Relaxed structures from a DFT study of these cases:
- solid C3H9Cl3N2Si (SMILES CN(C)N(C)[Si](Cl)(Cl)Cl); molecular crystal, 4 formula units per primitive cell
- gaseous C3H9Cl3N2Si (SMILES CN(C)N(C)[Si](Cl)(Cl)Cl); 4 formula units per primitive cell

They can include metastable forms, forms that only their symmetry keeps from distorting, and reference structures, such as a clean host or a free molecule. Many lattices were held, and may come from another functional.

The crystal (C3H9Cl3N2Si), relaxed in rev-vdW-DF2 with the lattice free:
{"group": "P2_1/c", "cell": {"a": 7.456, "b": 11.453, "c": 10.634, "beta": 105.25}, "sites": [["C", "4e", 0.3037, 0.6552, 0.6206], ["C", "4e", 0.362, 0.6647, 0.2482], ["C", "4e", 0.4689, 0.1175, 0.5974], ["Cl", "4e", 0.0083, 0.1161, 0.6079], ["Cl", "4e", 0.1421, 0.1319, 0.2547], ["Cl", "4e", 0.2191, 0.1247, 0.9243], ["H", "4e", 0.2103, 0.7036, 0.5401], ["H", "4e", 0.2177, 0.6149, 0.6794], ["H", "4e", 0.2698, 0.6173, 0.1662], ["H", "4e", 0.2782, 0.6916, 0.3153], ["H", "4e", 0.342, 0.0779, 0.5353], ["H", "4e", 0.374, 0.5861, 0.5798], ["H", "4e", 0.4288, 0.5474, 0.8667], ["H", "4e", 0.4738, 0.606, 0.3001], ["H", "4e", 0.4767, 0.6786, 0.9639], ["N", "4e", 0.4192, 0.1769, 0.7047], ["N", "4e", 0.4434, 0.736, 0.6961], ["Si", "4e", 0.2187, 0.1963, 0.7463]]}

A free molecule (3 C, 3 Cl, 9 H, 2 N and 1 Si atoms), relaxed in rev-vdW-DF2:
18
pbc="F F F"
H 2.147 0.658 -0.294
H 2.369 -1.044 -0.786
H 1.413 0.056 -1.823
H -0.572 -1.595 -1.565
H -1.051 -2.003 0.122
H 0.494 -2.604 -0.542
H -1.695 1.976 -0.391
H -0.378 1.624 -1.537
H -1.75 0.481 -1.359
Cl -1.006 -0.907 2.996
Cl 1.51 1.186 2.669
Cl -1.607 2.306 2.398
N 0.494 -0.591 0.012
N -0.385 0.505 0.272
C 1.662 -0.202 -0.773
C -0.203 -1.754 -0.53
C -1.082 1.172 -0.818
Si -0.36 0.736 1.948
